Relaxed structures from a DFT study of these cases:
- MoCl5 adsorbed on a full inhibitor layer of trimethoxy(propyl)silane (bound by Si(nPr)(OMe)3 + H* → SiC5H13O2* + CH4O; 2.0 per nm²) on amorphous TiO2 with 4.1 OH per nm²
- the reaction MoCl5 → MoCl4* + Cl* at a full inhibitor layer of trimethoxy(propyl)silane (bound by Si(nPr)(OMe)3 + H* → SiC5H13O2* + CH4O; 2.0 per nm²) on amorphous TiO2 with 4.1 OH per nm²
- the reaction O-H* + MoCl5 → O-MoCl4* + HCl at a full inhibitor layer of trimethoxy(propyl)silane (bound by Si(nPr)(OMe)3 + H* → SiC5H13O2* + CH4O; 2.0 per nm²) on amorphous TiO2 with 4.1 OH per nm²
- the reaction O-[C5H13O2Si]* + MoCl5 → O-MoCl4* + [C5H13O2Si]Cl at a full inhibitor layer of trimethoxy(propyl)silane (bound by Si(nPr)(OMe)3 + H* → SiC5H13O2* + CH4O; 2.0 per nm²) on amorphous TiO2 with 4.1 OH per nm²
- MoCl5 adsorbed on a full inhibitor layer of trimethoxy(propyl)silane (bound by Si(nPr)(OMe)3 + H* → SiC5H13O2* + CH4O; 2.0 per nm²), less one molecule per cell, on amorphous TiO2 with 4.1 OH per nm²
- the reaction O-H* + MoCl5 → O-MoCl4* + HCl at a full inhibitor layer of trimethoxy(propyl)silane (bound by Si(nPr)(OMe)3 + H* → SiC5H13O2* + CH4O; 2.0 per nm²), less one molecule per cell, on amorphous TiO2 with 4.1 OH per nm²
- the reaction O-[C5H13O2Si]* + MoCl5 → O-MoCl4* + [C5H13O2Si]Cl* at a full inhibitor layer of trimethoxy(propyl)silane (bound by Si(nPr)(OMe)3 + H* → SiC5H13O2* + CH4O; 2.0 per nm²), less one molecule per cell, on amorphous TiO2 with 4.1 OH per nm²

They can include metastable forms and reference structures, such as a clean host or a free molecule. Learned potentials proposed many of the starting structures, and made any amorphous part.

A slab (C10Cl5H30MoO79Si2Ti36, net moment 1 μB), relaxed in r2SCAN+rVV10 with the first 47 atoms held:
163
Lattice="13 0 0 -6.5 11.2583 0 0 0 27.5" pbc="T T F"
O 7.145 3.862 6
O -3.152 5.491 6.403
O 4.19 3.112 6.476
O 3.922 0.177 6.751
Ti 8.773 4.061 6.781
O -2.293 8.465 6.923
O 9.6 2.466 7.042
Ti 5.65 3.967 7.069
Ti -2.344 6.75 7.476
Ti 3.905 1.723 7.724
O 5.365 5.664 7.66
Ti -2.189 10.043 7.885
O -0.652 6.258 7.987
Ti 9.406 1.253 8.396
O 8.118 4.448 8.43
O 4.618 8.38 8.356
O 4.009 11.092 8.418
O 5.609 2.754 8.466
O 7.615 0.843 8.588
O 2.293 1.978 8.579
O -0.467 9.516 8.633
O -3.709 9.711 8.83
Ti 5.281 6.845 9.042
O 4.681 0.531 9.054
O -3.212 6.684 9.059
O 7.301 7.459 9.077
O 1.489 4.777 9.332
O 6.505 10.214 9.357
Ti 4.756 9.804 9.48
Ti 6.247 1.338 9.596
Ti 8.244 5.801 9.605
Ti 0.101 5.889 9.558
Ti -5.105 9.102 9.731
O 9.809 2.031 9.945
O 3.756 6.204 9.909
Ti 1.299 1.832 10.098
Ti 0.307 9.35 10.187
O 2.165 9.78 10.227
O -0.526 1.768 10.281
O 6.402 5.481 10.282
O 0.693 7.411 10.531
Ti 2.87 4.807 10.566
O -1.097 5.112 10.661
O 4.293 3.589 10.766
O 5.373 8.192 10.752
O -0.17 11.157 10.923
O 1.778 0.325 10.963
O 6.778 2.541 11.099
Ti 10.984 1.417 11.204
O 8.895 5.05 11.161
O 1.816 3.073 11.344
O -1.378 8.99 11.271
O 4.391 10.713 11.314
Ti 5.829 4.228 11.414
O -4.349 8.733 11.39
Ti -2.46 4.955 11.833
Ti 2.629 10.146 11.988
O 10.654 3.061 12.141
O 1.967 5.523 12.088
O 8.761 0.756 12.192
Ti 1.505 7.289 12.292
Ti 5.063 7.48 12.35
O 3.108 8.121 12.335
Ti -2.828 8.584 12.321
O 4.722 5.551 12.394
O 0.913 9.363 12.419
O -2.408 6.767 12.527
Ti -0.765 10.45 12.607
Ti 2.086 0.022 12.72
O -2.714 10.616 12.728
Ti 7.465 1.878 12.776
O 6.821 7.019 12.914
O 11.83 1.198 13.09
Ti 1.805 3.32 13.203
O 6.435 3.87 13.275
O -5.764 10.241 13.323
O 6.271 0.743 13.497
O 1.961 1.569 13.61
O 5.346 8.844 13.598
O -2.294 4.73 13.795
O 0.428 6.821 13.813
Ti 5.297 10.74 13.841
Ti -1.526 2.984 13.877
O 0.178 3.699 13.894
H 0.156 5.89 13.886
O -3.794 8.195 14.022
Ti 7.283 8.34 14.015
O -1.18 9.173 13.967
O 3.433 10.462 14.007
O 3.251 3.875 14.148
Ti 4.731 4.881 14.192
O 8.289 2.506 14.378
Ti -2.948 6.458 14.388
O 4.238 6.524 14.731
Ti 7.485 4.197 14.943
O 8.445 5.676 14.86
H 7.157 0.438 15.136
O 1.449 8.744 15.135
Ti -0.35 8.204 15.206
O 10.714 2.412 15.418
O -1.658 6.867 15.511
O 5.913 11.125 15.507
O 5.888 4.593 15.646
O 6.74 7.876 15.671
Ti 2.646 9.913 15.715
O 7.886 0.339 15.774
O -4.628 10.458 15.849
H 0.745 2.499 15.879
Ti 9.14 1.801 16.099
H 3.142 1.944 16.097
Ti 5.027 7.436 16.137
H -2.575 10.553 16.065
O 4.041 8.915 16.304
H 11.059 0.205 16.447
Si 0.697 0.121 16.529
H -3.319 8.994 16.471
C -3.434 10.076 16.539
O 10.094 0.228 16.615
C 1.081 1.915 16.738
O 8.346 3.57 16.652
H 2.408 4.327 16.673
O -0.549 9.04 16.826
C 2.569 2.189 16.998
C 2.832 3.632 17.404
H 0.374 6.311 17.35
H 3.901 3.838 17.48
H 0.481 2.262 17.588
H -3.468 10.362 17.594
O 4.871 6.611 17.718
H 2.938 1.528 17.789
Cl -2.03 4.527 17.807
O 1.828 9.655 17.77
H 2.023 6.724 17.922
H 7.317 8.864 17.899
H 5.047 0.303 17.966
H 5.382 5.85 18.048
Cl 8.434 6.523 18
O -6.181 10.883 18.028
C 0.985 6.559 18.229
Si 0.275 9.139 18.216
H 2.377 3.849 18.373
Mo 8.725 4.308 18.37
H 5.688 9.215 18.501
C 6.728 9.548 18.508
Cl 9.038 1.823 18.584
H 3.556 10.339 18.663
H 6.453 0.974 18.757
C 2.801 9.58 18.845
C 5.552 0.381 18.934
Cl 6.438 4.091 18.908
H 0.948 5.704 18.902
O 0.457 7.684 18.919
H 3.252 8.587 18.86
C -0.559 10.242 19.431
H 7.097 9.525 19.534
H 4.391 2.104 19.58
H -1.462 9.689 19.727
H 2.311 9.78 19.799
C 4.653 1.104 19.928
H 3.727 0.547 20.096
H 0.037 10.32 20.347
Cl 9.24 4.288 20.577
H 5.153 1.212 20.894

A slab (C10Cl5H30MoO79Si2Ti36, net moment 1 μB), relaxed in r2SCAN+rVV10 with the first 47 atoms held:
163
Lattice="13 0 0 -6.5 11.2583 0 0 0 27.5" pbc="T T F"
O 7.145 3.862 6
O -3.152 5.491 6.403
O 4.19 3.112 6.476
O 3.922 0.177 6.751
Ti 8.773 4.061 6.781
O -2.293 8.465 6.923
O 9.6 2.466 7.042
Ti 5.65 3.967 7.069
Ti -2.344 6.75 7.476
Ti 3.905 1.723 7.724
O 5.365 5.664 7.66
Ti -2.189 10.043 7.885
O -0.652 6.258 7.987
Ti 9.406 1.253 8.396
O 8.118 4.448 8.43
O 4.618 8.38 8.356
O 4.009 11.092 8.418
O 5.609 2.754 8.466
O 7.615 0.843 8.588
O 2.293 1.978 8.579
O -0.467 9.516 8.633
O -3.709 9.711 8.83
Ti 5.281 6.845 9.042
O 4.681 0.531 9.054
O -3.212 6.684 9.059
O 7.301 7.459 9.077
O 1.489 4.777 9.332
O 6.505 10.214 9.357
Ti 4.756 9.804 9.48
Ti 6.247 1.338 9.596
Ti 8.244 5.801 9.605
Ti 0.101 5.889 9.558
Ti -5.105 9.102 9.731
O 9.809 2.031 9.945
O 3.756 6.204 9.909
Ti 1.299 1.832 10.098
Ti 0.307 9.35 10.187
O 2.165 9.78 10.227
O -0.526 1.768 10.281
O 6.402 5.481 10.282
O 0.693 7.411 10.531
Ti 2.87 4.807 10.566
O -1.097 5.112 10.661
O 4.293 3.589 10.766
O 5.373 8.192 10.752
O -0.17 11.157 10.923
O 1.778 0.325 10.963
O 6.771 2.571 11.066
O 8.903 5.021 11.146
Ti 10.991 1.414 11.198
O -1.398 8.979 11.237
O 1.808 3.083 11.344
O 4.372 10.716 11.276
O -4.386 8.765 11.433
Ti 5.803 4.27 11.462
Ti -2.453 4.931 11.832
Ti 2.652 10.134 11.961
O 10.705 3.039 12.148
O 1.976 5.522 12.102
O 8.748 0.708 12.167
Ti 1.509 7.295 12.294
Ti -2.818 8.562 12.322
O 4.705 5.596 12.435
Ti 5.081 7.515 12.357
O 3.118 8.135 12.389
O 0.91 9.353 12.409
O -2.461 6.745 12.516
Ti -0.763 10.445 12.588
Ti 2.146 0.076 12.724
Ti 7.441 1.863 12.686
O -2.688 10.618 12.717
O 6.814 7.006 12.929
O 11.914 1.158 13.095
Ti 1.899 3.391 13.217
O 6.378 3.86 13.305
O 6.246 0.741 13.467
O 5.448 8.986 13.462
O 2.186 1.642 13.583
O -5.557 10.333 13.623
O -2.188 4.739 13.784
O 0.439 6.838 13.811
Ti -1.434 2.977 13.875
H 0.178 5.906 13.9
O -1.215 9.092 13.88
O 0.283 3.656 13.956
Ti 7.33 8.371 13.959
Ti 5.339 10.797 13.992
O 8.41 2.554 14.13
O -3.775 8.157 14.057
O 3.267 4.026 14.239
O 3.488 10.544 14.151
Ti 4.819 4.925 14.263
Ti -2.94 6.41 14.423
H 7.121 0.334 14.923
O 4.483 6.61 14.907
O 8.535 5.574 14.997
Ti 7.539 4.081 15.087
Ti -0.397 8.236 15.195
O 1.419 8.783 15.174
O 10.836 2.393 15.387
O -1.64 6.857 15.548
O 7.835 0.292 15.586
O 6.773 8.013 15.631
O 5.909 4.478 15.704
O 5.911 11.136 15.667
Ti 9.119 1.789 15.798
Ti 2.594 9.958 15.779
H 2.111 1.452 15.926
Ti 5.139 7.571 16.329
O 4.035 8.936 16.363
H -3.565 10.484 16.408
H 0.864 2.532 16.474
O 8.254 3.124 16.549
H -3.997 8.789 16.732
O -0.762 9.251 16.677
C 1.444 1.651 16.772
O 9.774 0.347 16.897
Si 0.299 0.232 16.974
H 4.037 2.682 16.988
C -3.975 9.795 17.147
H 10.656 0.36 17.331
H 6.002 0.905 17.433
H 2.865 3.934 17.376
O -5.324 10.172 17.5
C 3.329 3.019 17.75
O 1.603 9.591 17.74
H 6.857 9.096 17.878
C 2.274 1.961 18.026
Si -0.05 9.837 18.007
O 12.156 0.399 18.135
Cl 4.531 6.147 18.141
O 6.15 8.343 18.107
H -3.367 9.808 18.051
C 6.076 0.346 18.372
H 2.758 1.048 18.394
Cl 8.022 5.983 18.407
H -1.165 7.18 18.484
H 3.898 3.271 18.645
H 6.615 3.053 18.729
H 5.083 0.388 18.838
H 8.085 1.002 18.801
H 1.616 2.298 18.833
H 2.975 8.429 18.765
C 2.476 9.388 18.879
H 3.216 10.185 18.904
H 0.45 7.109 19.243
C 7.106 1.017 19.29
C -0.552 7.545 19.314
O -0.488 8.969 19.312
C 12.38 0.516 19.546
C 6.727 2.449 19.633
Mo 6.457 7.253 19.593
H -0.518 1.566 19.819
H 1.895 9.393 19.799
H -6.225 11.222 19.842
H 11.525 0.083 20.061
H 7.213 0.436 20.213
H 5.781 2.478 20.18
H 7.486 2.927 20.255
H -1.007 7.232 20.252
Cl -4.847 8.426 20.529
Cl 6.026 5.471 20.932
Cl 4.927 8.472 20.892

A slab (C10H30O79Si2Ti36), relaxed in r2SCAN+rVV10 with the first 47 atoms held:
157
Lattice="13 0 0 -6.5 11.2583 0 0 0 30" pbc="T T F"
O 7.145 3.862 6
O -3.152 5.491 6.403
O 4.19 3.112 6.476
O 3.922 0.177 6.751
Ti 8.773 4.061 6.781
O -2.293 8.465 6.923
O 9.6 2.466 7.042
Ti 5.65 3.967 7.07
Ti -2.344 6.75 7.475
Ti 3.905 1.723 7.724
O 5.365 5.664 7.66
Ti -2.189 10.043 7.885
O -0.652 6.258 7.987
Ti 9.406 1.253 8.396
O 8.118 4.448 8.43
O 4.618 8.38 8.356
O 4.009 11.092 8.418
O 5.609 2.754 8.466
O 7.615 0.843 8.588
O 2.293 1.978 8.579
O -0.467 9.516 8.633
O -3.709 9.711 8.83
Ti 5.281 6.845 9.042
O 4.681 0.531 9.054
O -3.212 6.684 9.059
O 7.301 7.459 9.077
O 1.489 4.777 9.332
O 6.505 10.214 9.357
Ti 4.756 9.804 9.48
Ti 6.247 1.338 9.596
Ti 8.244 5.801 9.605
Ti 0.101 5.889 9.558
Ti -5.105 9.102 9.731
O 9.809 2.031 9.945
O 3.756 6.204 9.909
Ti 1.299 1.832 10.098
Ti 0.307 9.35 10.187
O 2.165 9.78 10.227
O -0.526 1.768 10.281
O 6.402 5.481 10.282
O 0.693 7.411 10.531
Ti 2.87 4.807 10.566
O -1.097 5.112 10.661
O 4.293 3.589 10.766
O 5.373 8.192 10.752
O -0.17 11.157 10.923
O 1.778 0.325 10.963
O 6.784 2.573 11.068
Ti 10.991 1.416 11.201
O 8.9 5.038 11.155
O 1.806 3.087 11.338
O -1.382 8.98 11.271
O 4.376 10.717 11.277
Ti 5.806 4.265 11.447
O -4.385 8.749 11.425
Ti -2.454 4.944 11.833
Ti 2.661 10.124 11.96
O 10.697 3.049 12.142
O 1.968 5.522 12.104
O 8.767 0.708 12.173
Ti 1.516 7.301 12.291
Ti -2.837 8.57 12.322
O 4.696 5.599 12.373
Ti 5.089 7.52 12.377
O 3.123 8.145 12.37
O 0.92 9.354 12.419
O -2.436 6.76 12.522
Ti -0.758 10.439 12.605
Ti 2.146 0.08 12.729
Ti 7.46 1.85 12.674
O -2.693 10.601 12.729
O 6.817 7.012 12.956
O 11.904 1.173 13.095
Ti 1.882 3.401 13.208
O 6.336 3.895 13.317
O 6.241 0.758 13.452
O 5.456 8.989 13.502
O 2.175 1.652 13.571
O -5.551 10.334 13.628
O -2.195 4.75 13.779
O 0.462 6.868 13.827
Ti -1.449 2.983 13.869
O 0.267 3.672 13.942
H 0.189 5.94 13.915
Ti 7.334 8.376 14.004
O -1.162 9.164 13.972
Ti 5.343 10.813 14.007
O 8.39 2.605 14.108
O -3.758 8.171 14.055
O 3.254 4.033 14.233
Ti 4.787 4.954 14.2
O 3.495 10.545 14.164
Ti -2.916 6.427 14.423
O 4.389 6.69 14.671
H 7.111 0.355 14.92
O 8.549 5.591 15.006
Ti 7.503 4.141 15.052
Ti -0.348 8.244 15.241
O 1.459 8.785 15.253
O 10.798 2.434 15.384
O -1.611 6.854 15.541
O 7.844 0.327 15.561
O 5.885 4.648 15.688
O 6.792 8.007 15.672
O 5.904 11.185 15.663
Ti 9.079 1.843 15.79
Ti 2.629 9.998 15.815
H 2.147 1.385 15.969
H 0.829 2.505 16.136
Ti 5.065 7.577 16.131
H -3.894 10.122 16.052
O 4.055 9.025 16.444
O 8.178 3.178 16.526
C 1.384 1.731 16.675
O -0.685 9.148 16.812
O 9.749 0.428 16.911
Si 0.29 0.276 16.992
C -4.066 9.867 17.103
H -3.993 8.785 17.205
H 10.638 0.452 17.333
H 5.127 0.851 17.438
H 5.367 5.67 17.508
H 2.967 2.862 17.608
O 4.981 6.552 17.618
O -5.351 10.277 17.559
H 6.827 1.103 17.723
H -3.286 10.34 17.705
O 1.675 9.648 17.843
C 2.054 2.344 17.915
H 0.892 4.16 17.971
H -0.36 6.539 18.034
O 12.128 0.526 18.138
C 5.87 0.975 18.234
Si 0.035 9.465 18.218
H 5.529 3.109 18.386
H 1.33 6.84 18.534
H 2.378 1.555 18.604
C 1.148 3.332 18.638
H 3.532 9.436 18.701
H 0.209 2.87 18.95
C 0.282 6.887 18.851
C 5.57 2.233 19.037
C 2.548 9.802 18.984
C -0.589 10.965 19.095
O -0.078 8.207 19.25
H 2.608 10.856 19.258
C 12.288 0.199 19.518
H 1.636 3.75 19.52
H -1.58 10.745 19.51
H 4.616 2.154 19.563
H 0.145 6.226 19.705
H 5.865 10.377 19.65
H 6.348 2.41 19.783
H 2.164 9.216 19.82
H 0.185 0.669 19.928
H 0.058 11.129 19.967
H 11.417 0.578 20.053

A slab (C10Cl5H30MoO79Si2Ti36, net moment 1 μB), relaxed in r2SCAN+rVV10 with the first 47 atoms held:
163
Lattice="13 0 0 -6.5 11.2583 0 0 0 27.5" pbc="T T F"
O 7.145 3.862 6
O -3.152 5.491 6.403
O 4.19 3.112 6.476
O 3.922 0.177 6.751
Ti 8.773 4.061 6.781
O -2.293 8.465 6.923
O 9.6 2.466 7.042
Ti 5.65 3.967 7.069
Ti -2.344 6.75 7.476
Ti 3.905 1.723 7.724
O 5.365 5.664 7.66
Ti -2.189 10.043 7.885
O -0.652 6.258 7.987
Ti 9.406 1.253 8.396
O 8.118 4.448 8.43
O 4.618 8.38 8.356
O 4.009 11.092 8.418
O 5.609 2.754 8.466
O 7.615 0.843 8.588
O 2.293 1.978 8.579
O -0.467 9.516 8.633
O -3.709 9.711 8.83
Ti 5.281 6.845 9.042
O 4.681 0.531 9.054
O -3.212 6.684 9.059
O 7.301 7.459 9.077
O 1.489 4.777 9.332
O 6.505 10.214 9.357
Ti 4.756 9.804 9.48
Ti 6.247 1.338 9.596
Ti 8.244 5.801 9.605
Ti 0.101 5.889 9.558
Ti -5.105 9.102 9.731
O 9.809 2.031 9.945
O 3.756 6.204 9.909
Ti 1.299 1.832 10.098
Ti 0.307 9.35 10.187
O 2.165 9.78 10.227
O -0.526 1.768 10.281
O 6.402 5.481 10.282
O 0.693 7.411 10.531
Ti 2.87 4.807 10.566
O -1.097 5.112 10.661
O 4.293 3.589 10.766
O 5.373 8.192 10.752
O -0.17 11.157 10.923
O 1.778 0.325 10.963
O 6.792 2.57 11.052
Ti 10.986 1.41 11.205
O 8.889 5.037 11.154
O 1.826 3.078 11.331
O -1.386 8.992 11.257
O 4.395 10.694 11.319
Ti 5.817 4.245 11.427
O -4.355 8.76 11.411
Ti -2.462 4.944 11.826
Ti 2.631 10.141 11.977
O 8.757 0.737 12.139
O 10.686 3.053 12.122
O 1.984 5.534 12.091
Ti 1.509 7.295 12.294
Ti -2.812 8.567 12.321
O 4.721 5.594 12.382
Ti 5.056 7.479 12.361
O 3.12 8.142 12.357
O 0.908 9.361 12.413
O -2.44 6.756 12.52
Ti -0.781 10.449 12.604
Ti 7.451 1.866 12.68
O -2.728 10.615 12.736
Ti -4.441 11.251 12.714
O 6.832 7.065 12.864
O 11.843 1.175 13.101
Ti 1.833 3.318 13.192
O 6.348 3.849 13.285
O -5.837 10.213 13.304
O 6.243 0.758 13.459
O 1.959 1.552 13.563
O 0.214 3.742 13.836
O -2.265 4.735 13.773
O 0.435 6.835 13.807
O 5.291 8.759 13.836
Ti -1.476 2.988 13.855
H 0.2 5.894 13.895
O -1.193 9.141 13.935
Ti 5.268 10.755 13.923
O -3.759 8.184 14.047
Ti 7.361 8.362 13.966
O 8.402 2.6 14.119
O 3.415 10.528 14.06
O 3.271 3.855 14.162
Ti 4.756 4.847 14.195
Ti -2.944 6.416 14.417
O 4.222 6.532 14.704
H 7.074 0.411 14.964
O 8.501 5.611 14.981
Ti 7.493 4.138 15.053
Ti -0.379 8.212 15.221
O 1.412 8.789 15.159
O 10.801 2.451 15.391
H 3.841 0.063 15.532
O -1.645 6.835 15.534
O 7.817 0.364 15.595
O 5.858 4.593 15.645
O 6.872 7.903 15.638
O 5.844 11.092 15.585
H 0.778 2.394 15.686
Ti 5.057 7.756 15.742
Ti 9.088 1.871 15.798
Ti 2.539 10.005 15.766
O -4.605 10.714 15.815
O 3.996 9.051 16.313
C -3.28 10.891 16.322
O 8.174 3.2 16.529
H 2.243 2.475 16.622
H 1.209 4.709 16.565
H -2.865 9.929 16.615
C 1.154 2.543 16.699
Si -5.942 11.042 16.709
O 9.85 0.4 16.808
H 10.816 0.369 16.827
O -0.654 9.116 16.781
H 3.235 0.314 17.178
C 0.754 3.928 17.184
H -0.332 4.052 17.152
H 5.863 0.725 17.333
O 5.024 6.76 17.469
C 0.627 1.409 17.584
O 6.655 9.838 17.728
H -4.831 8.417 17.81
O 1.698 9.674 17.756
H -0.405 1.631 17.894
Si 0.034 9.795 18.087
H 1.087 4.093 18.209
C 6.046 0.304 18.328
H 1.195 1.338 18.518
Cl 4.366 3.622 18.535
C 7.637 9.109 18.469
H 8.051 1.067 18.635
H 9.102 3.63 18.577
H -0.141 7.015 18.586
H 3.508 9.112 18.576
H 5.084 0.324 18.853
H 6.785 2.233 18.933
Mo 4.894 5.835 18.917
C 2.626 9.665 18.882
Cl 10.272 3.278 18.995
H -4.645 9.781 18.952
C 7.057 1.185 19.08
H 2.897 10.689 19.135
Cl 7.106 5.142 19.179
H 7.123 8.541 19.242
Cl 2.635 6.12 19.396
O -0.31 8.937 19.415
H -1.605 7.334 19.541
C -0.534 7.527 19.469
H 2.153 9.166 19.724
H -0.032 7.133 20.351
C 7.119 0.886 20.571
Cl 5.26 7.151 20.764
H 0.865 11.099 20.772
H 6.153 1.086 21.041
H 7.867 1.51 21.063

A slab (C10Cl4H29MoO79Si2Ti36, net moment 1 μB), relaxed in r2SCAN+rVV10 with the first 47 atoms held:
161
Lattice="13 0 0 -6.5 11.2583 0 0 0 27.5" pbc="T T F"
O 7.145 3.862 6
O -3.152 5.491 6.403
O 4.19 3.112 6.476
O 3.922 0.177 6.751
Ti 8.773 4.061 6.781
O -2.293 8.465 6.923
O 9.6 2.466 7.042
Ti 5.65 3.967 7.069
Ti -2.344 6.75 7.476
Ti 3.905 1.723 7.724
O 5.365 5.664 7.66
Ti -2.189 10.043 7.885
O -0.652 6.258 7.987
Ti 9.406 1.253 8.396
O 8.118 4.448 8.43
O 4.618 8.38 8.356
O 4.009 11.092 8.418
O 5.609 2.754 8.466
O 7.615 0.843 8.588
O 2.293 1.978 8.579
O -0.467 9.516 8.633
O -3.709 9.711 8.83
Ti 5.281 6.845 9.042
O 4.681 0.531 9.054
O -3.212 6.684 9.059
O 7.301 7.459 9.077
O 1.489 4.777 9.332
O 6.505 10.214 9.357
Ti 4.756 9.804 9.48
Ti 6.247 1.338 9.596
Ti 8.244 5.801 9.605
Ti 0.101 5.889 9.558
Ti -5.105 9.102 9.731
O 9.809 2.031 9.945
O 3.756 6.204 9.909
Ti 1.299 1.832 10.098
Ti 0.307 9.35 10.187
O 2.165 9.78 10.227
O -0.526 1.768 10.281
O 6.402 5.481 10.282
O 0.693 7.411 10.531
Ti 2.87 4.807 10.566
O -1.097 5.112 10.661
O 4.293 3.589 10.766
O 5.373 8.192 10.752
O -0.17 11.157 10.923
O 1.778 0.325 10.963
O 6.792 2.57 11.05
Ti 10.986 1.411 11.205
O 8.889 5.036 11.154
O 1.827 3.079 11.329
O -1.388 8.994 11.257
O 4.393 10.695 11.318
Ti 5.818 4.245 11.427
O -4.356 8.76 11.411
Ti -2.462 4.945 11.826
Ti 2.632 10.144 11.975
O 8.755 0.737 12.141
O 10.691 3.053 12.122
O 1.986 5.534 12.092
Ti 1.511 7.297 12.294
Ti -2.815 8.569 12.321
O 4.725 5.594 12.38
Ti 5.055 7.479 12.362
O 3.121 8.145 12.357
O 0.908 9.361 12.414
O -2.439 6.758 12.518
Ti -0.781 10.449 12.603
Ti 7.447 1.868 12.68
O -2.729 10.618 12.735
Ti -4.442 11.255 12.717
O 6.832 7.066 12.865
O 11.847 1.174 13.104
Ti 1.838 3.322 13.19
O 6.35 3.845 13.283
O -5.834 10.214 13.311
O 6.241 0.758 13.46
O 1.955 1.558 13.565
O 0.219 3.751 13.832
O -2.265 4.736 13.772
O 0.443 6.836 13.811
O 5.291 8.763 13.837
Ti -1.468 2.991 13.853
H 0.206 5.895 13.895
O -1.192 9.142 13.936
Ti 5.273 10.757 13.933
O -3.759 8.186 14.048
Ti 7.359 8.359 13.97
O 8.407 2.604 14.111
O 3.42 10.538 14.071
O 3.276 3.857 14.163
Ti 4.763 4.846 14.195
Ti -2.941 6.419 14.415
O 4.223 6.532 14.695
H 7.075 0.41 14.965
O 8.503 5.618 14.976
Ti 7.505 4.139 15.06
Ti -0.377 8.213 15.221
O 1.414 8.795 15.165
O 10.813 2.454 15.39
H 3.845 0.138 15.458
O -1.641 6.834 15.534
O 7.819 0.366 15.595
O 5.866 4.591 15.643
O 6.865 7.901 15.641
O 5.854 11.091 15.599
H 0.715 2.406 15.682
Ti 5.05 7.753 15.743
Ti 9.093 1.87 15.783
Ti 2.54 10.01 15.774
O -4.581 10.757 15.798
O 3.998 9.056 16.319
C -3.254 10.99 16.277
O 8.21 3.205 16.524
H 1.138 4.731 16.541
H 2.203 2.523 16.579
H -2.812 10.052 16.608
C 1.114 2.568 16.685
Si -5.915 11.057 16.706
O 9.862 0.413 16.815
H 10.829 0.363 16.787
O -0.66 9.112 16.782
H 3.255 0.453 17.099
C 0.703 3.948 17.171
H -0.385 4.059 17.152
H 5.865 0.736 17.295
O 4.962 6.733 17.45
C 0.639 1.424 17.585
H -4.707 8.477 17.706
O 6.728 9.845 17.731
O 1.689 9.689 17.759
H -0.385 1.621 17.933
Si 0.022 9.813 18.08
H 1.053 4.123 18.19
C 6.026 0.322 18.296
C -5.251 9.109 18.412
H 1.241 1.362 18.498
Cl 4.272 3.642 18.477
H 8.015 1.109 18.641
H -0.22 7.044 18.609
H 3.505 9.149 18.583
H 5.051 0.342 18.796
H 6.733 2.259 18.914
Mo 4.843 5.846 18.923
C 2.607 9.674 18.892
H -4.549 9.781 18.919
C 7.012 1.215 19.067
H 7.268 8.482 19.16
H 2.852 10.696 19.173
Cl 6.997 5.081 19.252
O -0.326 8.976 19.42
Cl 2.606 6.101 19.516
C -0.569 7.571 19.501
H -1.641 7.396 19.615
H 2.138 9.144 19.718
H -0.041 7.179 20.368
C 7.044 0.915 20.56
Cl 5.254 7.296 20.668
H 0.809 11.134 20.767
H 6.063 1.094 21.005
H 7.763 1.556 21.071
